Relaxed structures from a DFT study of the reaction Ti-O + H2O → Ti-OH + H-O of one molecule with one Ti-O bond in amorphous SrTiO3

They can include metastable forms, forms that only their symmetry keeps from distorting, and reference structures, such as a clean host or a free molecule. Many lattices were held, and may come from another functional. Learned potentials proposed many of the starting structures, and made any amorphous part.

A cell of the film after the reaction (2 H, 64 O, 21 Sr and 21 Ti atoms), relaxed in r2SCAN+rVV10:
108
Lattice="11.2745 0.0599 0.3633 0.0563 11.0389 -0.1256 0.3775 -0.1313 12.0262" pbc="T T T"
Ti 0.364 0.642 0.058
Sr 3.271 2.083 0.403
O 2.094 10.958 0.443
Sr 8.645 10.313 0.545
O 0.654 2.524 0.593
O 2.395 8.269 0.593
O 4.962 9.696 0.681
O 7.107 1.199 0.836
O 5.508 3.669 0.771
O 5.664 6.461 1.112
Ti 6.094 8.332 1.332
O 0.618 5.301 1.42
Ti 3.214 9.578 1.433
O 8.016 4.94 1.471
Ti 9.755 5.637 1.647
Sr 3.097 6.092 1.583
Sr 9.001 2.523 1.695
Sr 0.199 8.808 1.738
O 10.535 0.281 1.963
Ti 0.888 3.585 2.263
Ti 6.314 5.072 2.257
O 2.679 3.565 2.354
O 7.196 9.22 2.454
O 4.216 1.437 2.665
O 9.908 7.078 2.717
O 4.149 8.311 2.741
O 2.141 9.885 2.921
O 10.056 4.373 3.076
Sr 6.377 0.472 3.215
O 0.346 2.049 3.245
O 6.405 3.261 3.217
O 4.61 5.096 3.19
Ti 4.518 3.111 3.303
O 6.965 6.191 3.592
O 1.111 7.361 3.688
Ti 10.364 0.422 3.909
O 8.719 1.111 3.967
Ti 11.064 6.028 4.095
Ti 2.719 8.327 4.09
O 10.329 9.7 4.09
O 0.839 4.487 4.19
Sr 8.331 8.253 4.472
Ti 5.344 6.575 4.648
Sr 2.588 0.698 4.691
O 3.49 6.881 4.925
O 4.181 2.747 5.052
Sr 7.87 4.226 5.075
O 5.257 0.266 5.409
Ti 11.391 2.789 5.435
O 9.972 6.409 5.417
O 2.548 9.418 5.496
O 11.111 0.853 5.641
O 6.077 7.957 5.564
O 5.549 5.317 5.824
Sr 2.995 4.715 5.98
O 1.521 2.776 6.135
O 9.89 3.319 6.214
Ti 5.16 1.697 6.439
O 6.893 2.476 6.381
Sr 11.437 8.778 6.44
O 9.067 9.459 6.787
Sr 8.901 0.965 6.856
Sr 4.621 9.515 6.98
O 0.999 6.477 7.078
O 3.604 1.062 7.436
Sr 10.153 5.214 7.742
Sr 6.25 6.616 7.724
O 7.709 4.703 7.764
O 4.92 3.53 7.858
O 6.028 1.047 8.188
Ti 6.886 3.203 8.219
O 3.572 7.657 8.327
Sr 1.503 2.074 8.386
O 6.71 8.922 8.407
Ti 8.484 8.897 8.388
Ti 2.155 6.563 8.453
O 0.348 9.274 8.542
O 2.734 4.808 8.694
O 8.905 7.162 8.746
O 10.545 1.013 8.838
O 8.313 2.242 8.895
Ti 4.508 1.032 9.187
O 4.265 10.367 9.413
Ti 4.36 4.098 9.527
O 10.901 3.627 9.71
H 4.556 6.672 9.713
O 5.211 5.952 9.822
O 3.428 2.463 9.904
O 9.041 9.891 9.915
Ti 10.925 10.67 9.852
O 6.172 3.606 10.036
O 1.379 6.856 10.048
Ti 9.69 2.369 10.123
O 1.259 0.405 10.252
Sr 2.407 9.155 10.309
Sr 10.433 7.685 10.579
Sr 6.403 10.005 10.553
O 5.549 1.217 10.941
Sr 1.216 4.581 10.992
Sr 7.474 5.578 11.165
O 8.469 3.15 11.36
O 10.202 1.113 11.495
O 3.673 4.486 11.545
Ti 6.777 2.359 11.729
O 11.291 9.678 11.73
H 4.571 4.352 11.941
O 10.289 5.757 11.906
O 7.584 8.176 11.922

A cell of the film with the gas or its products, at a minimum along the reaction's path (2 H, 64 O, 21 Sr and 21 Ti atoms), relaxed in r2SCAN+rVV10:
108
Lattice="11.5329 0.0916 -0.0986 0.0963 11.2279 0.1256 -0.1031 0.1355 11.4863" pbc="T T T"
Ti 0.79 3.332 0.047
O 0.588 5.142 0.129
Ti 9.3 8.493 0.165
O 10.17 3.516 0.292
Sr 5.539 0.081 0.441
Ti 3.568 8.889 0.385
O 7.969 9.887 0.37
Ti 4.237 3.245 0.458
Sr 7.603 3.339 0.496
O 3.733 7.006 0.847
O 5.418 4.652 0.867
O 9.762 6.855 0.992
O 0.176 11.081 1.026
O 8.577 1.13 1.195
Ti 10.211 5.062 1.324
O 1.592 9.097 1.521
O 4.302 1.893 1.651
O 1.002 2.581 1.752
O 4.102 9.879 1.826
Sr 1.509 6.696 1.92
Sr 2.296 0.452 1.983
O 6.187 7.103 2.057
Ti 8.389 10.755 2.08
Ti 4.833 5.978 2.243
O 9.703 9.314 2.164
O 3.125 4.474 2.259
O 8.77 4.703 2.296
Ti 0.111 9.567 2.535
O 11.498 4.893 2.692
Sr 10.399 1.838 2.753
O 6.73 10.888 2.764
Ti 1.78 3.708 3.124
Sr 8.389 7.131 3.136
O 0.253 8.101 3.604
O 8.931 0.118 3.74
O 7.196 2.269 3.726
O 5.649 4.858 3.681
O 0.475 10.888 3.72
O 3.978 6.803 3.771
Sr 5.142 9.231 3.795
Sr 4.8 2.631 3.897
O 2.38 2.317 4.133
Ti 7.244 0.672 4.399
O 1.566 4.901 4.614
O 10.383 3.28 4.662
Ti 11.138 4.841 4.7
O 7.596 9.057 4.779
O 5.37 0.404 4.89
O 9.79 6.074 4.899
Ti 5.301 6.064 5.044
Sr 8.05 4.141 5.104
O 7.064 6.527 5.177
Sr 10.126 9.555 5.155
Sr 1.871 7.377 5.401
Sr 1.874 0.271 5.525
O 3.152 9.433 5.523
O 5.031 7.699 6.073
Ti 7.078 8.184 6.25
O 7.471 1.216 6.259
O 5.008 5.06 6.527
Sr 2.601 3.843 6.572
O 11.386 5.044 6.602
O 11.351 7.861 6.557
O 11.396 10.904 6.744
Ti 5.422 0.785 6.814
O 4.669 2.4 6.8
Ti 10.215 6.51 6.84
Ti 4.244 9.367 6.99
O 6.116 9.777 6.963
O 8.726 8.041 7.069
O 2.737 6.185 7.346
O 1.391 1.755 7.403
O 8.443 5.226 7.382
O 3.905 11.135 7.538
O 9.904 1.998 7.68
Ti 11.428 0.987 7.809
Ti 4.437 6.534 7.808
H 0.608 4.6 7.861
Ti 8.168 1.206 8.108
O 6.485 7.209 8.263
O 3.892 8.298 8.378
O 6.263 0.827 8.491
Sr 10.61 9.077 8.579
Sr 6.014 3.665 8.674
O 1.213 4.32 8.653
O 10.181 6.537 8.709
Ti 8.122 6.474 8.755
O 8.92 10.912 8.861
H 0.88 3.466 9.063
Sr 9.888 4.032 9.099
O 4.492 5.58 9.349
Sr 6.79 9.663 9.316
Sr 2.835 1.335 9.364
O 8.095 2.395 9.526
O 0.436 11.048 9.552
Sr 2.125 6.261 9.899
O 7.648 5.256 10.019
O 0.201 2.457 10.083
O 8.337 7.965 10.162
Sr 9.857 0.895 10.736
O 5.111 2.52 10.696
O 1.865 8.575 10.653
O 4.966 9.238 10.921
O 2.521 3.45 11.03
Sr 5.885 6.852 10.965
O 10.664 9.321 10.978
Ti 1.005 10.153 11.168
O 2.667 11.008 11.277

A cell of the film with the gas or its products, at a minimum along the reaction's path (2 H, 64 O, 21 Sr and 21 Ti atoms), relaxed in r2SCAN+rVV10:
108
Lattice="11.5329 0.0916 -0.0986 0.0963 11.2279 0.1256 -0.1031 0.1355 11.4863" pbc="T T T"
O 10.268 3.788 0.029
Ti 9.273 8.495 0.156
Ti 4.283 3.255 0.408
Sr 7.7 3.386 0.429
O 0.744 5.337 0.381
Ti 3.594 8.952 0.378
O 8.039 9.963 0.36
Sr 5.615 0.113 0.469
O 5.453 4.676 0.816
O 3.782 7.054 0.818
O 9.694 6.879 1.021
O 0.162 11.062 0.993
O 8.656 1.171 1.212
Ti 10.309 5.143 1.29
O 0.984 2.754 1.543
O 1.614 9.095 1.485
O 4.339 1.936 1.621
O 4.098 9.957 1.817
Sr 2.27 0.564 1.871
O 6.224 7.109 2.029
Sr 1.69 6.757 2.146
Ti 8.449 10.794 2.118
O 8.89 4.622 2.243
Ti 4.887 5.96 2.214
O 9.722 9.348 2.215
O 3.182 4.479 2.266
Ti 0.15 9.587 2.516
Sr 10.511 1.831 2.719
O 11.544 4.944 2.745
O 6.763 10.891 2.769
Ti 1.76 3.727 3.035
Sr 8.386 7.092 3.144
O 5.674 4.874 3.642
O 0.303 8.155 3.643
O 7.079 2.311 3.65
O 3.971 6.804 3.723
O 0.509 10.925 3.672
O 8.912 0.196 3.777
Sr 5.139 9.241 3.77
O 2.26 2.214 3.896
Sr 4.669 2.716 3.934
Ti 7.178 0.74 4.343
O 10.394 3.228 4.649
O 1.606 4.792 4.682
Ti 11.162 4.784 4.697
O 7.619 8.971 4.72
O 5.299 0.463 4.851
O 9.79 6.025 4.875
Sr 8.053 4.106 5.028
Ti 5.253 6.048 5.031
Sr 10.129 9.54 5.105
O 7.035 6.467 5.185
Sr 1.945 0.312 5.496
Sr 1.867 7.375 5.475
O 3.148 9.418 5.5
O 5.006 7.672 6.043
O 7.373 1.335 6.223
Ti 7.091 8.131 6.208
O 4.88 5.062 6.501
O 11.327 7.814 6.532
O 11.371 5.003 6.596
O 11.512 10.81 6.648
Ti 5.378 0.835 6.765
Ti 10.212 6.448 6.774
O 4.525 2.39 6.887
Ti 4.28 9.355 6.944
O 6.132 9.77 6.854
Sr 2.178 4.029 7
O 8.729 7.987 7.032
O 8.396 5.155 7.34
O 2.697 6.316 7.53
O 3.899 11.106 7.473
O 1.376 1.73 7.59
O 9.894 1.824 7.577
Ti 11.416 0.823 7.768
Ti 4.466 6.548 7.82
Ti 8.126 1.138 8.047
O 6.512 7.181 8.2
O 4.068 8.349 8.412
O 6.206 0.781 8.454
Sr 6.048 3.68 8.609
Sr 10.569 8.957 8.584
Ti 8.138 6.41 8.717
O 10.155 6.461 8.682
O 8.859 10.814 8.757
Sr 9.924 3.897 8.889
H 0.239 5.36 9.067
Sr 6.734 9.611 9.234
Sr 3.163 1.244 9.282
H 0.681 2.39 9.34
O 0.808 4.595 9.302
O 4.581 5.574 9.342
O 8.112 2.308 9.463
O 0.322 10.902 9.506
O 7.623 5.223 9.975
O 0.12 2.249 10.126
Sr 2.349 6.337 10.114
O 8.317 7.953 10.155
O 1.936 8.631 10.607
Sr 9.772 0.723 10.695
O 5.16 2.512 10.657
O 2.577 3.477 10.934
O 5.01 9.308 10.94
Sr 5.95 6.883 10.959
O 10.665 9.259 10.986
Ti 1.013 10.147 11.132
O 2.654 11.039 11.217
Ti 0.729 3.743 11.337

A cell of the film after the reaction (2 H, 64 O, 21 Sr and 21 Ti atoms), relaxed in r2SCAN+rVV10:
108
Lattice="11.5329 0.0916 -0.0986 0.0963 11.2279 0.1256 -0.1031 0.1355 11.4863" pbc="T T T"
O 10.306 3.844 -0.018
Ti 9.284 8.503 0.13
O 8.062 9.984 0.329
Sr 5.605 0.138 0.429
Ti 4.333 3.289 0.414
Sr 7.738 3.403 0.398
O 0.775 5.39 0.365
Ti 3.623 8.954 0.352
O 5.509 4.702 0.817
O 3.803 7.064 0.8
O 0.211 11.166 0.879
O 9.717 6.908 1.012
O 8.659 1.181 1.192
Ti 10.345 5.168 1.255
O 1.597 9.119 1.441
O 1.038 2.775 1.492
O 4.351 1.951 1.614
O 4.103 9.953 1.801
Sr 2.301 0.562 1.86
O 6.244 7.145 2.02
Sr 1.724 6.778 2.136
Ti 8.442 10.817 2.121
O 8.93 4.631 2.209
Ti 4.918 5.983 2.206
O 9.738 9.382 2.188
O 3.223 4.498 2.254
Ti 0.148 9.596 2.486
Sr 10.527 1.869 2.657
O 0.044 4.851 2.816
O 6.754 10.915 2.752
Ti 1.791 3.74 3.002
Sr 8.402 7.084 3.132
O 7.079 2.332 3.629
O 5.708 4.897 3.624
O 0.329 8.197 3.625
O 0.503 10.961 3.606
O 3.993 6.819 3.71
O 8.909 0.218 3.758
Sr 5.157 9.254 3.759
O 2.275 2.225 3.864
Sr 4.678 2.747 3.927
Ti 7.17 0.77 4.336
O 10.415 3.231 4.616
O 1.636 4.805 4.653
Ti 11.189 4.784 4.67
O 7.636 8.975 4.695
O 5.296 0.496 4.853
O 9.821 6.025 4.853
Sr 8.081 4.099 5.033
Ti 5.283 6.061 5.019
Sr 10.132 9.556 5.091
O 7.068 6.469 5.184
Sr 1.937 0.305 5.443
Sr 1.9 7.372 5.466
O 3.167 9.423 5.494
O 5.029 7.681 6.027
O 7.38 1.391 6.197
Ti 7.117 8.137 6.193
O 4.912 5.066 6.479
O 11.357 7.816 6.503
O 11.405 5.003 6.571
O 11.503 10.82 6.636
Ti 5.355 0.86 6.777
Ti 10.247 6.446 6.757
O 6.145 9.783 6.829
O 4.51 2.416 6.907
Ti 4.296 9.374 6.94
Sr 2.194 4.028 6.964
O 8.763 7.989 7
O 8.451 5.145 7.331
O 1.385 1.726 7.412
O 9.914 1.84 7.548
O 2.73 6.313 7.519
O 3.905 11.119 7.497
Ti 11.453 0.866 7.734
Ti 4.504 6.552 7.802
Ti 8.146 1.148 7.997
O 6.553 7.182 8.168
O 6.24 0.801 8.428
O 4.109 8.35 8.402
Sr 10.604 8.976 8.538
Sr 6.064 3.666 8.607
Ti 8.176 6.402 8.697
O 10.192 6.469 8.666
O 8.859 10.802 8.682
Sr 9.986 3.858 8.881
H 0.242 5.355 9.102
Sr 6.736 9.618 9.204
Sr 2.958 1.364 9.271
O 0.803 4.576 9.313
O 4.625 5.587 9.325
O 8.15 2.29 9.443
O 0.379 10.918 9.465
O 7.65 5.224 9.954
Sr 2.389 6.34 10.087
O 8.331 7.958 10.138
O 0.276 2.157 10.24
O 1.973 8.633 10.574
Sr 9.66 0.603 10.663
O 5.211 2.544 10.669
H 0.383 1.465 10.931
O 2.652 3.596 10.922
Sr 5.985 6.89 10.944
O 5.044 9.301 10.934
O 10.67 9.294 10.954
Ti 1.044 10.145 11.083
O 2.683 11.054 11.186
Ti 0.798 3.799 11.298

A cell of the film with the gas or its products, at a minimum along the reaction's path (2 H, 64 O, 21 Sr and 21 Ti atoms), relaxed in r2SCAN+rVV10:
108
Lattice="11.9933 0.1967 -0.0699 0.2008 11.3358 -0.0047 -0.0698 -0.004 11.3715" pbc="T T T"
O 2.931 3.911 0.002
O 8.237 6.055 0.011
O 5.028 10.653 0.058
O 0.044 1.875 0.179
O 6.159 3.969 0.195
O 10.307 8.831 0.525
Ti 9.319 10.278 0.584
O 1.107 10.645 0.902
Ti 6.359 10.09 1.165
O 8.402 3.355 1.319
O 6.124 8.342 1.336
Ti 11.938 0.906 1.411
O 10.249 0.205 1.606
O 6.36 1.482 1.684
O 2.303 7.591 1.682
O 3.296 1.128 1.872
O 0.691 5.249 1.863
Sr 3.216 9.941 1.899
Ti 6.512 3.508 2.047
Sr 10.746 3.989 1.961
O 8.18 10.156 2.072
Sr 8.275 7.207 2.172
Sr 4.741 6.685 2.312
Sr 2.301 3.357 2.391
O 4.744 3.278 2.633
Ti 4.825 1.297 2.755
Sr 11.66 9.391 2.763
O 5.447 10.727 2.841
O 6.759 5.217 2.945
Ti 1.622 6.428 2.874
O 0.209 1.803 2.992
Sr 8.441 0.98 3.207
O 9.471 5.475 3.441
O 3.002 5.463 3.522
O 9.778 8.289 3.59
O 7.075 2.925 3.826
O 4.258 8.608 3.808
O 1.458 10.647 3.8
O 0.712 7.414 4.123
Ti 8.202 4.432 4.176
O 9.545 2.932 4.272
Ti 5.733 9.522 4.417
Ti 0.984 0.943 4.515
O 7.082 8.17 4.474
O 2.298 2.187 4.59
Ti 8.71 9.264 4.643
O 4.839 1.397 4.725
O 7.491 10.704 4.657
Sr 5.03 4.318 4.94
O 10.307 10.574 4.949
H 1.354 6.703 5.205
Sr 10.734 6.698 5.345
O 11.607 4.354 5.412
Sr 2.522 9.036 5.504
Ti 10.615 2.971 5.713
O 11.774 1.521 5.821
O 7.834 4.986 5.854
H 2.775 6.232 5.898
Ti 3.516 1.497 5.954
O 5.147 9.928 6.042
O 1.789 6.329 6.055
O 2.14 0.202 6.256
O 4.424 6.281 6.343
O 9.262 8.575 6.254
Sr 6.713 0.633 6.561
O 3.49 3.298 6.664
Ti 10.55 10.081 6.664
O 11.996 8.873 6.849
Sr 7.071 7.317 6.897
O 6.363 3.144 7.249
O 9.625 3.211 7.294
Sr 1.231 4.191 7.296
O 4.45 1.173 7.511
O 9.06 10.876 7.524
O 11.579 6.252 7.691
Ti 0.966 0.516 7.802
Ti 7.988 4.006 7.806
O 2.727 8.229 7.787
Ti 3.886 6.718 7.988
O 11.545 11.283 7.983
Ti 4.723 3.072 8.082
Ti 0.89 7.28 8.079
O 8.018 5.597 8.519
O 5.255 7.766 8.531
Sr 4.369 10.108 8.512
O 0.854 2.138 8.551
O 2.199 5.94 8.689
O 4.624 4.843 8.814
O 6.701 11.008 8.761
O 8.348 8.462 8.963
Ti 8.294 10.243 9.113
O 2.08 11.03 9.116
Sr 10.401 2.115 9.457
O 7.975 3.077 9.509
Sr 10.024 6.724 9.665
O 4.513 2.491 9.799
O 0.339 7.656 9.762
Sr 12.026 10.107 10.112
O 9.639 11.175 10.263
Sr 6.497 7.475 10.452
Sr 6.428 1.339 10.611
Sr 2.411 1.52 10.701
Ti 4.461 4.441 10.708
O 10.085 4.314 10.772
O 7.548 10.048 11.048
Ti 8.317 4.279 11.055
Sr 1.785 6.139 11.091
O 4.368 6.171 11.216

A cell of the film after the reaction (2 H, 64 O, 21 Sr and 21 Ti atoms), relaxed in r2SCAN+rVV10:
108
Lattice="11.9933 0.1967 -0.0699 0.2008 11.3358 -0.0047 -0.0698 -0.004 11.3715" pbc="T T T"
O 2.874 3.902 -0.012
O 8.115 6.067 -0.023
O 11.988 2.026 0.088
O 4.96 10.634 0.09
O 6.093 3.932 0.18
O 10.196 8.784 0.49
Ti 9.248 10.263 0.578
O 1.109 10.627 0.865
Ti 6.296 10.081 1.187
O 8.369 3.348 1.277
Ti 11.928 0.875 1.409
O 6.051 8.329 1.358
O 10.448 11.482 1.587
O 6.335 1.44 1.697
O 2.298 7.557 1.791
O 3.272 1.116 1.873
Sr 10.733 3.987 1.922
Ti 6.504 3.489 2.026
O 0.687 5.25 1.957
Sr 3.177 9.909 1.953
O 8.129 10.161 2.069
Sr 8.238 7.219 2.154
Sr 4.716 6.631 2.35
Sr 2.299 3.361 2.414
O 4.738 3.258 2.645
Sr 11.643 9.311 2.628
Ti 4.8 1.273 2.76
O 6.755 5.192 2.927
O 5.374 10.681 2.88
O 0.185 1.812 2.962
Ti 1.597 6.419 3.014
Sr 8.469 0.963 3.227
O 9.473 5.493 3.405
O 9.757 8.317 3.569
O 2.991 5.444 3.683
O 1.361 10.632 3.736
O 7.105 2.907 3.802
O 4.235 8.502 3.971
Ti 8.23 4.429 4.147
O 0.651 7.461 4.134
O 9.587 2.959 4.248
Ti 0.942 0.926 4.482
O 2.282 2.137 4.541
O 7.084 8.167 4.48
Ti 5.72 9.501 4.465
Ti 8.697 9.265 4.645
O 7.478 10.704 4.646
O 4.829 1.383 4.732
Sr 5.133 4.185 4.95
O 10.257 10.621 4.978
Sr 10.786 6.731 5.331
H 2.598 5.987 5.388
H 4.602 6.986 5.442
O 11.639 4.387 5.461
Sr 2.216 8.929 5.476
Ti 10.628 3.006 5.718
O 11.751 1.534 5.792
O 7.868 4.936 5.84
Ti 3.471 1.474 5.931
O 5.252 9.919 6.115
O 2.085 0.177 6.219
O 4.903 6.379 6.151
O 2.3 6.334 6.257
O 9.272 8.584 6.258
Sr 6.67 0.609 6.564
O 3.469 3.277 6.61
Ti 10.486 10.13 6.686
Sr 7.1 7.331 6.931
O 11.965 8.947 6.937
O 6.324 3.139 7.24
O 9.606 3.195 7.286
Sr 1.286 4.298 7.317
O 4.383 1.153 7.501
O 8.984 10.865 7.543
O 11.58 6.309 7.71
Ti 0.913 0.564 7.764
Ti 7.969 3.999 7.772
Ti 3.671 6.752 7.799
O 2.643 8.316 7.793
O 11.464 11.384 7.978
Ti 4.673 3.05 8.062
Ti 0.81 7.364 8.172
O 0.841 2.191 8.5
O 8.008 5.579 8.506
O 5.07 7.686 8.474
Sr 4.299 10.103 8.469
O 4.472 4.821 8.738
O 2.167 6.072 8.802
O 6.628 11.02 8.785
O 8.231 8.459 8.973
Ti 8.206 10.242 9.133
O 2.009 11.059 9.083
Sr 10.366 2.145 9.452
O 7.949 3.077 9.496
Sr 9.937 6.772 9.71
O 4.478 2.48 9.786
O 0.252 7.706 9.847
Sr 11.957 10.188 10.081
O 9.554 11.185 10.27
Sr 6.337 7.48 10.43
Sr 6.4 1.354 10.623
Sr 2.392 1.488 10.707
Ti 4.391 4.429 10.67
O 10.039 4.371 10.774
Ti 8.262 4.296 11.023
O 7.474 10.036 11.058
Sr 1.75 6.174 11.183
O 4.328 6.131 11.258

A cell of the film with the gas or its products, at a minimum along the reaction's path (2 H, 64 O, 21 Sr and 21 Ti atoms), relaxed in r2SCAN+rVV10:
108
Lattice="11.5329 0.0916 -0.0986 0.0963 11.2279 0.1256 -0.1031 0.1355 11.4863" pbc="T T T"
O 0.61 5.176 0.063
O 10.277 3.455 0.243
Ti 9.35 8.447 0.166
Ti 4.334 3.298 0.319
Sr 5.687 0.063 0.427
Ti 3.627 8.908 0.363
Sr 7.679 3.309 0.463
O 7.904 9.573 0.728
O 3.776 7.012 0.835
O 5.49 4.656 0.861
O 9.821 6.85 1.005
O 0.305 11.069 1.016
O 8.64 0.976 1.211
Ti 10.298 5.017 1.256
O 4.342 1.908 1.482
O 1.711 9.083 1.462
O 1.113 2.588 1.657
O 4.205 9.913 1.783
Sr 2.397 0.464 1.911
Sr 1.554 6.706 1.938
O 6.182 7.107 2.119
O 3.156 4.493 2.226
O 8.85 4.646 2.203
Ti 4.822 5.972 2.237
Ti 8.445 10.675 2.219
O 9.892 9.396 2.324
Ti 0.263 9.603 2.53
O 11.536 4.846 2.669
Sr 10.491 1.8 2.768
O 6.75 10.972 2.895
Ti 1.805 3.72 3.075
Sr 8.41 6.96 3.112
O 7.225 2.369 3.613
O 5.641 4.841 3.638
O 0.479 8.141 3.628
Sr 4.795 2.671 3.675
Sr 5.269 9.129 3.689
O 0.599 10.941 3.697
O 3.976 6.768 3.768
O 8.918 0.178 3.903
O 2.415 2.337 4.076
Ti 7.21 0.832 4.384
O 1.611 4.924 4.593
O 10.456 3.243 4.68
Ti 11.215 4.813 4.747
O 7.734 8.776 4.664
O 5.331 0.616 4.954
Ti 5.31 5.987 5.034
O 9.907 6.078 4.954
Sr 10.266 9.448 5.059
O 7.119 6.3 5.213
Sr 8.139 3.999 5.26
Sr 2.01 7.412 5.437
O 3.334 9.459 5.407
Sr 2.028 0.3 5.488
O 5.136 7.653 5.996
H 8.92 0.234 6.236
Ti 7.198 7.972 6.167
O 7.352 1.591 6.307
O 4.916 5.054 6.525
Sr 2.474 3.926 6.647
O 11.499 7.88 6.643
O 11.497 4.972 6.65
H 7.864 10.384 6.661
Ti 5.419 1.011 6.845
Ti 4.45 9.421 6.84
O 6.355 9.725 6.793
O 8.832 10.611 6.804
O 0.051 10.81 6.78
Ti 10.414 6.516 6.876
O 8.819 7.817 7.043
O 4.522 2.488 7.176
O 1.488 1.801 7.387
O 8.376 5.023 7.511
O 2.733 6.201 7.52
O 4.026 11.121 7.473
O 9.924 1.777 7.753
Ti 4.492 6.578 7.832
Ti 0.027 0.859 7.873
O 6.571 7.138 8.207
Ti 8.134 1.152 8.343
O 4.079 8.392 8.261
O 6.269 0.731 8.512
Sr 6.155 3.83 8.631
Sr 10.43 9.186 8.581
O 10.243 6.462 8.73
Ti 8.215 6.398 8.759
Sr 10.084 3.955 8.943
Sr 6.715 9.561 9.231
Sr 3.01 1.379 9.283
O 4.585 5.702 9.4
O 8.764 10.974 9.423
O 0.439 11.028 9.531
O 8.139 2.468 9.574
O 0.383 2.529 10.009
Sr 2.191 6.298 9.956
O 7.723 5.305 10.124
O 8.414 8.01 10.123
O 5.235 2.579 10.601
O 1.971 8.578 10.595
Sr 10.061 1.055 10.796
O 2.64 3.665 10.862
O 5.032 9.232 10.902
Sr 6.015 6.888 11.049
O 10.735 9.294 11.007
Ti 1.073 10.126 11.12
O 2.729 11.007 11.203
Ti 0.818 3.504 11.444

A cell of the film after the reaction (2 H, 64 O, 21 Sr and 21 Ti atoms), relaxed in r2SCAN+rVV10:
108
Lattice="11.5329 0.0916 -0.0986 0.0963 11.2279 0.1256 -0.1031 0.1355 11.4863" pbc="T T T"
O 0.615 5.083 0.092
Ti 9.407 8.442 0.186
O 10.288 3.38 0.314
Ti 4.345 3.22 0.35
Sr 7.69 3.298 0.35
Ti 3.626 8.836 0.371
O 7.938 9.718 0.382
Sr 5.675 11.264 0.483
O 3.757 6.951 0.844
O 5.492 4.609 0.863
O 9.839 6.785 0.978
O 0.266 11.074 1.028
O 8.52 1.028 1.103
Ti 10.29 4.967 1.289
O 4.342 1.847 1.534
O 1.64 9.064 1.552
O 1.137 2.524 1.744
O 4.198 9.817 1.803
Sr 2.384 0.383 2.006
Sr 1.541 6.665 1.998
Ti 8.4 10.668 2.027
O 6.19 7.05 2.107
O 9.781 9.272 2.075
O 3.159 4.459 2.212
O 8.827 4.594 2.212
Ti 4.835 5.897 2.248
Ti 0.169 9.561 2.577
Sr 10.394 1.844 2.696
O 11.529 4.769 2.696
O 6.739 10.869 2.851
Ti 1.877 3.656 3.127
Sr 8.421 6.942 3.138
O 0.314 8.103 3.65
Sr 4.984 2.521 3.722
O 5.629 4.771 3.659
Sr 5.228 9.016 3.715
O 0.566 10.903 3.723
O 9.131 11.223 3.705
O 3.964 6.718 3.761
O 7.434 2.151 3.879
O 2.553 2.319 4.161
Ti 7.351 0.496 4.376
O 1.613 4.898 4.596
Ti 11.212 4.762 4.735
O 7.641 8.772 4.702
O 10.493 3.142 4.756
O 9.877 5.981 4.919
Ti 5.261 5.932 5.065
O 5.514 0.613 5.189
O 7.065 6.281 5.236
Sr 10.058 9.524 5.226
Sr 8.094 4.023 5.302
O 3.329 9.488 5.434
Sr 1.936 0.277 5.548
Sr 1.967 7.418 5.457
O 5.043 7.572 6.044
Ti 7.167 7.942 6.24
O 8.221 11.233 6.246
H 10.228 2.512 6.286
O 4.835 4.981 6.533
O 11.434 7.812 6.546
O 11.496 4.935 6.63
H 7.552 10.558 6.555
Sr 2.412 3.849 6.676
O 11.536 10.753 6.729
O 6.982 2.389 6.834
Ti 10.358 6.429 6.866
Ti 4.411 9.423 6.914
O 6.309 9.552 6.916
Ti 5.411 1.137 7.032
O 8.82 7.962 7.076
O 9.95 2.182 7.189
O 1.203 1.713 7.39
O 8.625 5.225 7.43
O 4.298 2.429 7.534
O 2.646 6.135 7.549
O 4.047 11.091 7.595
Ti 11.308 0.793 7.792
Ti 4.39 6.544 7.824
Ti 8.168 1.347 7.993
O 6.586 7.06 8.237
O 3.956 8.334 8.271
O 6.502 0.561 8.491
Sr 6.121 3.863 8.627
Sr 10.732 8.996 8.606
O 10.367 6.502 8.74
O 9.508 11.27 8.691
Ti 8.268 6.459 8.796
Sr 10.162 4.03 8.983
Sr 2.708 1.312 9.29
Sr 6.839 9.52 9.288
O 8.311 2.434 9.428
O 4.538 5.695 9.413
O 0.596 11.013 9.543
Sr 2.19 6.241 10.027
O 0.313 2.458 10.065
O 7.798 5.267 10.08
O 8.497 7.971 10.093
Sr 9.976 0.94 10.747
O 5.337 2.545 10.681
O 1.921 8.537 10.666
O 2.629 3.525 10.903
O 5.016 9.149 10.882
Sr 5.992 6.826 11.03
O 10.732 9.33 10.981
Ti 1.081 10.14 11.187
O 2.755 10.961 11.291
Ti 0.801 3.41 11.511
